Relaxed structures from a DFT study of Cu on C's site in SiC (P63mc)

They can include metastable forms and reference structures, such as a clean host or a free molecule. Learned potentials proposed many of the starting structures, and made any amorphous part.

A periodic cell (C47CuSi48, charge +3), relaxed in r2SCAN:
96
Lattice="0 0 10.0772 9.2335 5.3309 0 0 10.6619 0" pbc="T T T"
Si 4.619 7.985 0
Si 9.225 10.669 0
Cu 1.061 0.612 1.432
C 1.544 2.663 1.885
C 4.626 2.67 1.886
C 3.08 5.318 1.884
C 6.17 5.349 1.874
C 1.54 7.949 1.886
C 4.608 7.992 1.891
C 7.654 8.02 1.886
C 3.078 10.667 1.885
C 6.143 10.668 1.884
C 9.225 10.657 1.892
C 7.717 13.33 1.874
Si 4.612 4.432 2.533
Si 1.536 4.472 2.539
Si 0 7.087 2.538
Si 3.097 7.073 2.535
Si 6.137 7.118 2.537
Si 4.641 9.755 2.539
Si 7.675 9.806 2.536
Si 6.144 12.438 2.533
Si 3.122 1.802 2.569
Si 7.562 4.366 2.572
Si 9.158 7.35 2.657
Si 1.712 9.586 2.657
C 3.076 1.776 4.435
C 1.536 4.44 4.42
C 4.615 4.439 4.414
C 7.699 4.445 4.408
C 3.076 7.1 4.42
C 6.149 7.11 4.42
C 4.613 9.772 4.42
C 7.687 9.775 4.42
C 6.152 12.438 4.414
C 9.232 12.431 4.421
C 9.219 7.126 4.463
C 1.547 9.752 4.463
Si 6.135 5.342 5.041
Si 9.232 5.33 5.039
Si 7.694 13.303 5.041
Si 1.553 2.68 5.065
Si 4.624 2.669 5.054
Si 3.078 5.327 5.05
Si 1.539 7.955 5.071
Si 4.609 7.994 5.051
Si 7.659 8.016 5.071
Si 3.097 10.667 5.065
Si 6.152 10.663 5.05
Si 9.228 10.655 5.052
C 1.534 2.667 6.944
C 4.614 2.663 6.931
C 3.071 5.325 6.931
C 6.144 5.324 6.918
C 9.224 5.325 6.929
C 1.539 7.98 6.938
C 4.61 7.991 6.931
C 7.681 8.004 6.939
C 3.077 10.656 6.945
C 6.149 10.658 6.931
C 9.227 10.658 6.932
C 7.684 13.32 6.918
Si 1.544 0.891 7.516
Si 7.659 6.231 7.513
Si 9.226 14.178 7.513
Si 3.086 3.557 7.557
Si 1.534 6.204 7.566
Si 4.606 6.216 7.556
Si 3.078 8.871 7.558
Si 6.14 8.887 7.566
Si 9.222 8.891 7.558
Si 7.687 11.541 7.557
Si 4.624 11.554 7.557
Si 6.15 14.211 7.551
C 6.152 3.551 9.449
C 7.653 6.231 9.424
C 9.223 14.172 9.424
C 1.548 0.894 9.455
C 3.085 3.559 9.451
C 1.534 6.215 9.46
C 4.611 6.215 9.454
C 3.078 8.871 9.453
C 6.15 8.882 9.459
C 9.222 8.891 9.453
C 7.689 11.546 9.454
C 4.625 11.553 9.452
Si 9.164 5.29 9.729
Si 1.537 2.726 10.034
Si 3.129 10.629 10.034
Si 4.615 2.664 10.072
Si 3.075 5.335 10.072
Si 6.133 5.32 10.058
Si 1.546 7.984 10.067
Si 7.688 8.008 10.068
Si 6.157 10.656 10.072
Si 7.674 13.312 10.058

A periodic cell (C47CuSi48, charge +2, atomic moments summing to 0.6 μB), relaxed in r2SCAN:
96
Lattice="0 0 10.0772 9.2335 5.3309 0 0 10.6619 0" pbc="T T T"
C 1.598 2.722 1.872
C 0.006 5.328 1.889
C 3.072 5.345 1.877
C 6.093 5.319 1.883
Cu 9.115 5.311 1.899
C 1.539 7.982 1.879
C 4.631 7.981 1.888
C 7.694 7.988 1.878
C 6.155 10.62 1.877
C 3.131 10.664 1.876
C 7.656 13.228 1.882
C 4.62 13.313 1.889
Si 4.57 4.426 2.527
Si 1.558 4.487 2.522
Si 3.107 7.09 2.526
Si 6.157 7.085 2.534
Si 4.656 9.742 2.521
Si 7.698 9.789 2.526
Si 3.095 12.44 2.528
Si 6.124 12.374 2.525
Si 9.226 12.425 2.532
Si 0.065 2.043 2.583
Si 1.757 9.68 2.579
Si 7.405 14.895 2.623
C 0.012 1.786 4.421
C 1.543 4.441 4.41
C 4.609 4.43 4.415
C 0 7.099 4.419
C 3.083 7.098 4.413
C 6.161 7.092 4.42
C 1.556 9.761 4.421
C 4.626 9.757 4.409
C 7.7 9.763 4.412
C 3.084 12.428 4.414
C 6.153 12.415 4.415
C 7.66 15.068 4.46
Si 1.569 2.673 5.047
Si 0.005 5.319 5.045
Si 3.079 5.324 5.047
Si 1.544 7.968 5.045
Si 4.62 7.986 5.044
Si 7.684 7.996 5.047
Si 6.16 10.645 5.047
Si 3.108 10.661 5.045
Si 4.625 13.316 5.044
Si 9.229 15.978 5.012
Si 6.129 5.324 5.064
Si 7.689 13.284 5.065
C 1.551 2.668 6.921
C 0.007 5.321 6.927
C 3.084 5.325 6.928
C 6.152 5.321 6.94
C 1.549 7.985 6.925
C 4.624 7.986 6.926
C 7.704 7.991 6.927
C 3.096 10.649 6.92
C 6.164 10.648 6.928
C 0.008 10.654 6.912
C 4.626 13.318 6.926
C 7.695 13.306 6.94
Si 7.686 6.219 7.519
Si 0.006 8.856 7.518
Si 1.573 11.557 7.505
Si 0.012 3.55 7.554
Si 3.096 3.552 7.556
Si 1.546 6.204 7.558
Si 4.615 6.216 7.564
Si 3.091 8.873 7.552
Si 6.159 8.876 7.557
Si 4.635 11.544 7.556
Si 7.702 11.528 7.564
Si 6.159 14.203 7.562
C 3.096 3.554 9.447
C 7.688 6.219 9.446
C 0.008 8.859 9.443
C 3.092 8.877 9.449
C 6.166 8.872 9.449
C 4.633 11.542 9.449
C 1.59 11.568 9.416
C 0.012 3.55 9.45
C 1.546 6.215 9.451
C 4.625 6.213 9.453
C 7.704 11.536 9.453
C 6.163 14.204 9.456
Si 0.037 10.669 9.751
Si 1.558 2.686 10.059
Si 0.009 5.328 10.076
Si 3.084 5.328 10.068
Si 6.144 5.308 10.072
Si 1.563 7.985 10.063
Si 4.63 7.984 10.075
Si 7.708 8.005 10.062
Si 3.109 10.647 10.06
Si 6.166 10.646 10.067
Si 4.622 13.315 10.075
Si 7.683 13.304 10.072

A periodic cell (C47CuSi48, charge -1), relaxed in r2SCAN:
96
Lattice="0 0 10.0772 9.2335 5.3309 0 0 10.6619 0" pbc="T T T"
Si 0.005 5.329 0.004
Si 3.079 5.338 0.004
Si 6.163 5.332 -0.001
Si 1.535 8.023 0.011
Si 4.625 7.992 0.005
Si 3.073 10.663 0.008
Si 6.162 10.654 0.005
Si 4.626 13.326 0.007
Si 7.705 13.328 0.008
C 1.618 2.735 1.869
C 0.013 5.327 1.89
C 3.074 5.343 1.884
C 6.083 5.311 1.886
C 1.55 8.002 1.905
C 4.636 7.979 1.893
C 7.719 7.978 1.876
C 6.163 10.612 1.885
C 3.152 10.652 1.902
C 7.646 13.198 1.886
C 4.628 13.313 1.892
Cu 9.21 15.882 1.857
Si 0.12 1.874 2.499
Si 4.589 4.432 2.517
Si 1.559 4.471 2.512
Si 3.097 7.1 2.52
Si 6.179 7.071 2.515
Si 4.655 9.744 2.518
Si 7.713 9.764 2.511
Si 3.099 12.428 2.518
Si 6.14 12.373 2.519
Si 9.231 12.442 2.529
Si 7.521 14.934 2.571
Si 1.695 9.755 2.69
C 0.023 1.781 4.399
C 1.548 4.439 4.407
C 4.607 4.421 4.409
C 0.012 7.105 4.427
C 3.098 7.086 4.416
C 6.173 7.084 4.411
C 4.645 9.75 4.415
C 7.711 9.766 4.403
C 3.089 12.418 4.418
C 6.156 12.407 4.415
C 1.621 9.726 4.532
C 7.647 15.052 4.468
Si 1.554 2.66 5.032
Si 0.013 5.324 5.037
Si 3.084 5.316 5.042
Si 6.142 5.3 5.046
Si 4.637 7.977 5.039
Si 7.714 7.99 5.017
Si 0.01 10.628 4.97
Si 6.173 10.642 5.042
Si 4.627 13.31 5.038
Si 1.571 7.963 5.076
Si 3.127 10.643 5.077
Si 7.685 13.3 5.06
C 1.554 2.67 6.908
C 0.011 5.323 6.927
C 3.081 5.325 6.93
C 6.135 5.32 6.914
C 1.554 7.974 6.946
C 4.626 7.987 6.928
C 7.703 8.006 6.892
C 0.001 10.66 6.89
C 3.114 10.656 6.94
C 6.168 10.653 6.931
C 4.629 13.318 6.928
C 7.697 13.305 6.936
Si 0.011 3.545 7.545
Si 7.672 6.229 7.489
Si 0.007 8.874 7.535
Si 1.564 11.553 7.515
Si 3.093 3.549 7.557
Si 1.545 6.211 7.576
Si 4.619 6.214 7.566
Si 3.09 8.879 7.566
Si 6.166 8.877 7.555
Si 4.635 11.546 7.576
Si 7.707 11.537 7.568
Si 6.167 14.211 7.561
C 7.623 6.267 9.334
C 1.577 0.914 9.378
C 0.011 3.551 9.445
C 3.096 3.565 9.446
C 0.003 8.886 9.418
C 6.16 8.888 9.448
C 1.539 6.228 9.467
C 4.613 6.22 9.455
C 3.087 8.887 9.461
C 7.702 11.542 9.453
C 4.627 11.551 9.466
C 6.166 14.215 9.457
Si 9.178 5.421 9.876
Si 1.561 2.666 10.06
Si 7.699 7.989 10.059

A periodic cell (C91CuSi92, charge -1), relaxed in r2SCAN:
184
Lattice="1.5389 7.9964 10.0772 10.7724 7.9964 0 -9.2335 10.6619 0" pbc="T T T"
Si -1.514 2.647 0.009
Si 6.156 5.334 -0.001
Si 7.717 7.984 0.009
Si 0.005 15.986 0.002
Cu 1.306 18.795 1.804
C 1.606 2.778 1.888
C -0.003 5.349 1.884
C 3.095 5.378 1.877
C -4.637 8.004 1.88
C -1.552 8.002 1.88
C 1.528 8.007 1.877
C 4.602 8.014 1.876
C 7.644 7.989 1.894
C -3.091 10.649 1.881
C -6.159 10.683 1.867
C -0.006 10.657 1.881
C 3.079 10.666 1.877
C 6.168 10.664 1.887
C 9.226 10.693 1.894
C -4.616 13.33 1.883
C -1.567 13.283 1.882
C 1.534 13.316 1.88
C 4.615 13.329 1.882
C 7.682 13.346 1.882
C -0.064 15.877 1.89
C -3.089 15.987 1.885
C 3.053 15.991 1.868
Si -1.551 4.463 2.517
Si 1.565 4.504 2.514
Si -3.094 7.12 2.512
Si -0.011 7.12 2.508
Si 3.077 7.136 2.504
Si 6.127 7.106 2.514
Si -4.635 9.779 2.509
Si -1.549 9.774 2.513
Si 1.537 9.78 2.506
Si 4.623 9.784 2.507
Si 7.714 9.761 2.532
Si -3.095 12.419 2.513
Si -0.009 12.431 2.511
Si 3.074 12.442 2.507
Si 6.155 12.441 2.515
Si -6.162 12.462 2.515
Si -1.575 15.046 2.518
Si -4.624 15.11 2.508
Si 1.514 15.096 2.514
Si 4.597 15.111 2.508
Si 3.062 17.791 2.469
Si -0.156 17.597 2.639
Si 10.86 9.989 2.655
C 1.544 4.47 4.409
C -0.009 7.115 4.4
C 3.074 7.12 4.397
C -4.636 9.781 4.405
C -1.548 9.776 4.408
C 1.535 9.78 4.397
C 4.616 9.78 4.401
C 7.699 9.771 4.427
C -3.09 12.431 4.41
C -0.008 12.436 4.407
C 3.073 12.449 4.398
C 6.149 12.446 4.41
C -6.168 12.453 4.414
C 9.216 12.457 4.407
C -4.618 15.104 4.4
C -1.558 15.081 4.416
C 1.52 15.104 4.413
C 4.6 15.115 4.403
C 7.68 15.116 4.407
C -3.095 17.766 4.405
C 3.055 17.782 4.382
C -0.073 17.722 4.513
C 1.542 20.523 4.519
Si -0.011 5.336 5.021
Si -1.547 7.999 5.027
Si 1.533 8.002 5.016
Si 4.615 8 5.018
Si -3.091 10.659 5.032
Si -0.004 10.661 5.029
Si 3.075 10.674 5.014
Si 6.155 10.666 5.032
Si -4.623 13.329 5.031
Si -1.55 13.313 5.039
Si 1.531 13.328 5.03
Si 4.608 13.337 5.028
Si 7.684 13.34 5.035
Si -6.146 16.003 5.019
Si -3.083 15.99 5.033
Si 3.054 16.007 5.022
Si 6.14 16.002 5.029
Si 1.502 18.678 4.989
Si 4.591 18.67 5.022
Si 9.221 10.694 5.07
Si -0.029 15.965 5.076
Si -1.57 18.651 5.067
Si 3.087 21.364 5.077
C 1.546 7.992 6.899
C -3.079 10.658 6.921
C 0.002 10.66 6.915
C 3.077 10.679 6.891
C 6.15 10.669 6.921
C -4.614 13.326 6.921
C -1.54 13.317 6.928
C 1.536 13.325 6.921
C 4.612 13.336 6.917
C 7.687 13.333 6.925
C 10.757 13.321 6.898
C -6.136 15.987 6.895
C -3.077 15.99 6.923
C 3.069 15.999 6.915
C 6.15 16 6.918
C 9.232 15.989 6.914
C -4.604 18.656 6.894
C -1.553 18.664 6.947
C 1.531 18.663 6.908
C 4.61 18.663 6.915
C -0.016 21.333 6.949
C -0.006 15.973 6.953
C 3.092 21.337 6.951
Si 0.001 8.88 7.536
Si 3.106 8.902 7.494
Si 1.54 11.547 7.549
Si 4.613 11.558 7.548
Si 3.072 14.221 7.548
Si -7.691 16.847 7.493
Si -4.615 16.886 7.543
Si 1.531 16.887 7.549
Si 4.609 16.887 7.545
Si 3.07 19.548 7.549
Si 6.154 19.545 7.55
Si -1.537 11.541 7.559
Si 7.684 11.557 7.565
Si -3.076 14.212 7.554
Si -0.002 14.203 7.567
Si 6.151 14.224 7.551
Si 9.233 14.215 7.552
Si -1.543 16.881 7.56
Si 7.696 16.879 7.554
Si -0.004 19.547 7.554
Si -3.082 19.555 7.558
Si 1.535 22.214 7.56
Si 4.628 22.215 7.562
C 3.15 8.917 9.343
C 3.089 24.793 9.342
C 1.546 11.546 9.447
C 4.619 11.563 9.443
C -3.076 14.212 9.448
C 3.077 14.221 9.443
C 6.159 14.224 9.443
C 9.24 14.21 9.449
C -4.617 16.882 9.441
C 1.535 16.881 9.445
C 4.616 16.883 9.44
C 7.708 16.876 9.447
C 10.787 16.871 9.431
C 0 19.541 9.448
C 3.078 19.541 9.445
C 6.164 19.54 9.445
C -3.068 19.553 9.448
C -1.525 11.54 9.453
C 0 14.208 9.457
C -1.543 16.878 9.451
C -1.542 22.217 9.455
C 1.534 22.203 9.451
C 4.628 22.199 9.451
Si -7.581 18.585 9.855
Si 3.085 10.661 10.075
Si -1.538 13.321 10.075
Si 1.543 13.324 10.075
Si 4.62 13.339 10.069
Si -3.083 15.992 10.07
Si -0.003 15.99 10.07
Si 3.076 15.998 10.067
Si 6.16 16 10.068
Si -4.61 18.669 10.054
Si -1.54 18.657 10.07
Si 1.538 18.657 10.07
Si 4.619 18.658 10.067
Si 7.707 18.651 10.076
Si -3.081 21.33 10.073
Si -0.007 21.316 10.074
Si 3.077 21.32 10.069
Si 6.161 21.316 10.072
Si 4.614 23.978 10.056

A periodic cell (C91CuSi92, charge +1, atomic moments summing to 1.1 μB), relaxed in r2SCAN:
184
Lattice="1.5389 7.9964 10.0772 10.7724 7.9964 0 -9.2335 10.6619 0" pbc="T T T"
Si -4.619 13.329 0
Cu 1.37 18.748 1.794
C 1.589 2.738 1.882
C 0.001 5.342 1.887
C 3.092 5.359 1.88
C -4.628 7.999 1.884
C -1.545 8 1.884
C 1.536 8.003 1.88
C 4.607 8.006 1.88
C 7.662 7.991 1.887
C -6.152 10.679 1.876
C -3.083 10.656 1.885
C -0.001 10.66 1.883
C 3.081 10.664 1.882
C 6.166 10.66 1.888
C 9.23 10.675 1.887
C -4.617 13.328 1.888
C -1.557 13.295 1.884
C 1.536 13.322 1.884
C 4.617 13.324 1.885
C 7.687 13.336 1.884
C -0.043 15.911 1.885
C -3.085 15.986 1.885
C 3.06 15.988 1.874
Si -1.548 4.474 2.522
Si 1.564 4.499 2.518
Si -3.082 7.115 2.515
Si -0.003 7.122 2.51
Si 3.075 7.126 2.509
Si 6.118 7.099 2.518
Si -4.607 9.77 2.518
Si -1.54 9.775 2.513
Si 1.538 9.778 2.508
Si 4.619 9.779 2.512
Si 7.697 9.769 2.537
Si -3.087 12.425 2.518
Si -0.005 12.432 2.514
Si 3.076 12.439 2.512
Si 6.157 12.437 2.519
Si -6.147 12.459 2.528
Si -1.576 15.049 2.522
Si -4.621 15.106 2.514
Si 1.523 15.088 2.528
Si 4.62 15.094 2.518
Si 10.832 10.031 2.648
Si -0.213 17.593 2.644
Si 3.181 17.721 2.56
C 1.542 4.456 4.41
C -0.006 7.114 4.403
C 3.077 7.114 4.402
C -4.623 9.777 4.41
C -1.544 9.774 4.406
C 1.537 9.777 4.402
C 4.618 9.777 4.404
C 7.698 9.769 4.426
C -6.162 12.446 4.42
C -3.084 12.434 4.413
C -0.004 12.438 4.407
C 3.074 12.444 4.403
C 6.152 12.441 4.412
C 9.222 12.45 4.41
C -4.617 15.103 4.405
C -1.549 15.089 4.417
C 1.528 15.104 4.419
C 4.609 15.106 4.409
C 7.685 15.109 4.407
C -3.087 17.766 4.408
C 3.075 17.772 4.422
C -0.046 17.739 4.486
C 1.543 20.49 4.486
Si -0.007 5.338 5.024
Si -1.547 7.999 5.026
Si 1.537 8.001 5.017
Si 4.614 8 5.022
Si -3.079 10.661 5.038
Si -0.003 10.663 5.024
Si 3.076 10.669 5.019
Si 6.15 10.666 5.039
Si -4.614 13.329 5.039
Si -1.544 13.315 5.042
Si 1.534 13.321 5.036
Si 4.611 13.327 5.035
Si 7.683 13.336 5.039
Si -6.146 15.999 5.024
Si -3.083 15.988 5.038
Si 3.068 15.981 5.045
Si 6.149 15.996 5.037
Si 1.521 18.668 5.03
Si 4.622 18.67 5.048
Si 9.214 10.687 5.068
Si -0.015 15.96 5.076
Si -1.568 18.659 5.07
Si 3.097 21.352 5.076
C 1.542 7.993 6.912
C -3.078 10.659 6.926
C 0 10.665 6.912
C 3.08 10.675 6.901
C 6.153 10.665 6.926
C -4.613 13.325 6.926
C -1.54 13.322 6.929
C 1.537 13.326 6.925
C 4.614 13.332 6.923
C 7.691 13.331 6.926
C 10.762 13.32 6.904
C -6.143 15.985 6.904
C -3.078 15.991 6.925
C -0.004 15.981 6.947
C 3.073 15.995 6.925
C 6.152 15.996 6.923
C 9.226 15.989 6.913
C -4.606 18.656 6.903
C -1.547 18.66 6.944
C 1.533 18.662 6.919
C 4.615 18.661 6.927
C -0.01 21.329 6.942
C 3.085 21.331 6.946
Si -0.014 8.891 7.509
Si 3.105 8.903 7.491
Si 1.54 11.55 7.545
Si 9.232 14.214 7.547
Si -7.693 16.847 7.494
Si -4.616 16.883 7.543
Si -1.539 11.547 7.556
Si 4.616 11.557 7.551
Si 7.687 11.556 7.564
Si -3.076 14.214 7.558
Si -0.001 14.207 7.566
Si 3.075 14.216 7.556
Si 6.152 14.22 7.554
Si -1.543 16.878 7.564
Si 1.535 16.882 7.558
Si 4.613 16.883 7.556
Si 7.691 16.881 7.555
Si -0.005 19.549 7.562
Si 3.076 19.547 7.56
Si 6.158 19.546 7.56
Si -3.08 19.552 7.559
Si 1.535 22.212 7.562
Si 4.626 22.211 7.561
C 3.128 8.911 9.373
C 1.543 11.55 9.445
C 4.619 11.557 9.448
C 3.076 14.218 9.449
C 6.157 14.219 9.448
C 9.234 14.21 9.447
C -4.619 16.883 9.442
C 1.537 16.883 9.45
C 4.616 16.883 9.447
C 10.762 16.885 9.416
C 3.081 24.816 9.374
C -1.531 11.545 9.453
C -3.075 14.214 9.451
C 0 14.212 9.456
C -1.543 16.879 9.454
C 7.7 16.878 9.451
C -3.075 19.549 9.451
C -0.002 19.543 9.452
C 3.078 19.546 9.451
C 6.162 19.544 9.453
C -1.544 22.212 9.455
C 1.534 22.206 9.453
C 4.625 22.206 9.452
Si 1.588 7.964 9.747
Si 0.013 10.663 10.067
Si 3.082 10.673 10.062
Si -1.538 13.326 10.074
Si 1.54 13.331 10.074
Si 4.618 13.336 10.07
Si 7.689 13.324 10.073
Si -3.079 15.991 10.072
Si -0.002 15.993 10.073
Si 3.076 15.996 10.07
Si 6.153 15.995 10.069
Si 9.232 15.98 10.067
Si -4.607 18.66 10.055
Si -1.539 18.656 10.074
Si 1.538 18.658 10.074
Si 4.618 18.659 10.072
Si 7.701 18.655 10.075
Si -0.007 21.316 10.075
Si 3.078 21.322 10.073
Si 6.161 21.32 10.075
Si 1.53 23.977 10.067
Si 4.622 23.979 10.055

A periodic cell (C91CuSi92, charge +3), relaxed in r2SCAN:
184
Lattice="1.5389 7.9964 10.0772 10.7724 7.9964 0 -9.2335 10.6619 0" pbc="T T T"
Si -3.079 5.334 0.002
Si 0 5.342 0.006
Si 3.078 5.336 0.006
Si 6.148 5.326 0.001
Si -4.607 7.99 0.003
Si -1.536 7.995 0.009
Si 1.537 7.997 0.007
Si 4.61 7.995 0.006
Si -3.072 10.659 0.005
Si 0.003 10.66 0.009
Si 3.075 10.66 0.008
Si 6.154 10.661 0.005
Si -4.617 13.326 0.006
Si -1.542 13.324 0.003
Si 1.539 13.328 0.005
Si 4.619 13.322 0.003
Cu 1.556 18.655 1.379
C 1.55 2.667 1.887
C -0.001 5.333 1.899
C 3.083 5.334 1.897
C -4.616 7.995 1.893
C -1.537 7.993 1.9
C 1.538 7.995 1.901
C 4.611 7.995 1.897
C 7.689 8.007 1.883
C -6.146 10.67 1.888
C -3.071 10.665 1.893
C 0.002 10.66 1.898
C 3.072 10.658 1.899
C 6.15 10.66 1.893
C 9.221 10.662 1.885
C -4.614 13.326 1.893
C -1.535 13.324 1.891
C 1.539 13.328 1.892
C 4.612 13.323 1.89
C 7.687 13.325 1.89
C -3.077 15.993 1.89
C 0.006 15.985 1.884
C 3.074 15.984 1.885
Si -1.548 4.469 2.527
Si 1.545 4.47 2.53
Si -3.076 7.105 2.524
Si 0.002 7.115 2.531
Si 3.07 7.111 2.533
Si 6.132 7.099 2.527
Si -4.586 9.764 2.533
Si -1.534 9.77 2.526
Si 1.537 9.768 2.531
Si 4.611 9.775 2.526
Si 7.677 9.782 2.534
Si -6.141 12.447 2.537
Si -3.075 12.438 2.527
Si 0.003 12.435 2.524
Si 3.076 12.434 2.524
Si 6.151 12.436 2.526
Si -4.614 15.102 2.524
Si -1.558 15.086 2.53
Si 1.54 15.089 2.536
Si 4.638 15.084 2.53
Si 10.771 9.947 2.602
Si -0.147 17.686 2.6
Si 3.237 17.68 2.608
C 1.54 4.442 4.418
C 0.002 7.11 4.441
C 3.073 7.11 4.442
C -4.616 9.774 4.42
C -1.541 9.774 4.419
C 1.537 9.768 4.442
C 4.617 9.773 4.419
C 7.692 9.773 4.421
C -6.154 12.44 4.423
C -3.075 12.438 4.419
C 0.002 12.444 4.416
C 3.075 12.442 4.417
C 6.151 12.436 4.418
C 9.226 12.437 4.414
C -4.61 15.102 4.415
C -1.535 15.104 4.418
C 1.54 15.106 4.422
C 4.615 15.103 4.418
C 7.687 15.101 4.415
C -3.073 17.768 4.414
C -0.003 17.768 4.434
C 3.085 17.768 4.438
C 1.539 20.443 4.435
Si -0.008 5.322 5.03
Si -1.555 7.997 5.027
Si 1.537 7.997 5.05
Si 4.626 7.998 5.029
Si -3.076 10.665 5.046
Si -0.008 10.673 5.027
Si 3.082 10.671 5.028
Si 6.15 10.665 5.046
Si -4.608 13.327 5.047
Si -1.538 13.325 5.044
Si 1.539 13.326 5.045
Si 4.615 13.326 5.044
Si 7.684 13.327 5.042
Si -6.144 15.984 5.029
Si -3.074 15.99 5.044
Si 6.153 15.992 5.047
Si 9.214 10.669 5.058
Si 0.003 15.975 5.061
Si 3.078 15.974 5.062
Si -1.552 18.669 5.058
Si 1.54 18.659 5.053
Si 4.635 18.669 5.064
Si 3.095 21.331 5.059
C -3.078 10.661 6.934
C -0.006 10.688 6.916
C 3.084 10.687 6.918
C 6.156 10.662 6.934
C -4.612 13.323 6.933
C -1.539 13.332 6.931
C 1.539 13.33 6.933
C 4.617 13.332 6.932
C 7.692 13.327 6.929
C 10.755 13.312 6.916
C -6.137 15.977 6.916
C -3.075 15.992 6.929
C 0.001 15.992 6.938
C 3.076 15.992 6.938
C 6.149 15.992 6.932
C 9.209 15.987 6.915
C -4.593 18.652 6.917
C -1.534 18.655 6.937
C 1.54 18.658 6.93
C 4.617 18.658 6.94
C -0.004 21.321 6.936
C 3.079 21.324 6.938
C 1.539 7.999 7.055
Si -0.101 8.945 7.496
Si 3.177 8.943 7.498
Si -7.694 16.77 7.496
Si -1.552 11.566 7.563
Si 1.539 11.565 7.559
Si 4.629 11.566 7.564
Si 7.691 11.552 7.566
Si -3.076 14.216 7.564
Si -0.001 14.215 7.569
Si 3.079 14.216 7.569
Si 6.153 14.218 7.564
Si 9.22 14.211 7.556
Si -4.603 16.875 7.557
Si -1.538 16.878 7.569
Si 1.539 16.88 7.57
Si 4.615 16.88 7.569
Si 7.674 16.885 7.563
Si 0.002 19.544 7.568
Si 3.08 19.545 7.568
Si 6.158 19.546 7.567
Si -3.06 19.552 7.566
Si 1.532 22.197 7.564
Si 4.628 22.196 7.564
Si 1.537 8 9.16
C 3.108 8.903 9.431
C 10.741 16.901 9.427
C 3.078 24.846 9.43
C -1.539 11.55 9.457
C 1.539 11.554 9.455
C 4.615 11.552 9.46
C -3.079 14.215 9.457
C 0 14.215 9.461
C 3.078 14.216 9.462
C 6.155 14.216 9.458
C 9.232 14.217 9.45
C -4.613 16.881 9.452
C -1.537 16.88 9.462
C 1.538 16.882 9.462
C 4.614 16.88 9.462
C 7.693 16.878 9.458
C -3.077 19.545 9.46
C 0.003 19.546 9.459
C 3.078 19.549 9.46
C 6.155 19.543 9.46
C -1.541 22.211 9.458
C 1.538 22.216 9.457
C 4.619 22.215 9.456
Si 0.003 10.686 10.071
Si 3.074 10.686 10.073
Si 9.216 15.98 10.07
Si -4.598 18.643 10.073
Si 1.517 23.984 10.071
Si 4.639 23.983 10.071
